Relaxed crystal structures

Pb2CdCl2F4 (I4/mmm), relaxed in r2SCAN+rVV10:
{"group": "I4/mmm", "cell": {"a": 3.957, "c": 20.194}, "sites": [["Cd", "2a", 0, 0, 0], ["F", "8g", 0, 0.5, 0.0642], ["Pb", "4e", 0, 0, 0.3599], ["Cl", "4e", 0, 0, 0.1959]]}

Pb2Cd3Cl2F8 (I4/mmm), relaxed in r2SCAN+rVV10:
{"group": "I4/mmm", "cell": {"a": 3.881, "c": 31.248}, "sites": [["Cd", "2a", 0, 0, 0], ["Cd", "4e", 0, 0, 0.4157], ["F", "8g", 0, 0.5, 0.0422], ["F", "8g", 0, 0.5, 0.1265], ["Pb", "4e", 0, 0, 0.1765], ["Cl", "4e", 0, 0, 0.2856]]}

CaCdClF3 (P4/nmm), relaxed in r2SCAN+rVV10:
{"group": "P4/nmm", "origin": 2, "cell": {"a": 3.813, "c": 11.991}, "sites": [["Ca", "2c", 0.25, 0.25, 0.1132], ["Cd", "2c", 0.25, 0.25, 0.6604], ["Cl", "2c", 0.25, 0.25, 0.4224], ["F", "2a", 0.75, 0.25, 0], ["F", "4f", 0.75, 0.25, 0.2256]]}

Ba2CdCl2F4 (I4/mmm), relaxed in r2SCAN+rVV10:
{"group": "I4/mmm", "cell": {"a": 4.123, "c": 20.45}, "sites": [["Cd", "2a", 0, 0, 0], ["F", "8g", 0, 0.5, 0.0624], ["Ba", "4e", 0, 0, 0.3599], ["Cl", "4e", 0, 0, 0.1978]]}

Ba2CdCl2F4 (Ccce), relaxed in r2SCAN+rVV10:
{"group": "Ccce", "origin": 1, "cell": {"a": 5.895, "b": 20.32, "c": 5.895}, "sites": [["Cd", "4a", 0, 0, 0], ["Ba", "8f", 0, 0.3596, 0], ["Cl", "8f", 0, 0.1981, 0], ["F", "16i", 0.2198, 0.0636, 0.2198]]}

SrCdClF3 (P4/nmm), relaxed in r2SCAN+rVV10:
{"group": "P4/nmm", "origin": 2, "cell": {"a": 3.992, "c": 11.992}, "sites": [["Sr", "2c", 0.25, 0.25, 0.1222], ["Cd", "2c", 0.25, 0.25, 0.6485], ["Cl", "2c", 0.25, 0.25, 0.4306], ["F", "2a", 0.75, 0.25, 0], ["F", "4f", 0.75, 0.25, 0.243]]}

Cs3CdBr4Cl (I4/mcm), relaxed in r2SCAN+rVV10:
{"group": "I4/mcm", "cell": {"a": 9.169, "c": 16.272}, "sites": [["Cs", "4a", 0, 0, 0.25], ["Cs", "8h", 0.6549, 0.1549, 0], ["Cd", "4b", 0, 0.5, 0.25], ["Cl", "4c", 0, 0, 0], ["Br", "16l", 0.157, 0.657, 0.1517]]}

SrCdClF3 (P4/nmm), relaxed in r2SCAN:
{"group": "P4/nmm", "origin": 2, "cell": {"a": 4.018, "c": 12.022}, "sites": [["Sr", "2c", 0.25, 0.25, 0.1223], ["Cd", "2c", 0.25, 0.25, 0.6486], ["Cl", "2c", 0.25, 0.25, 0.4312], ["F", "2a", 0.75, 0.25, 0], ["F", "4f", 0.75, 0.25, 0.2431]]}
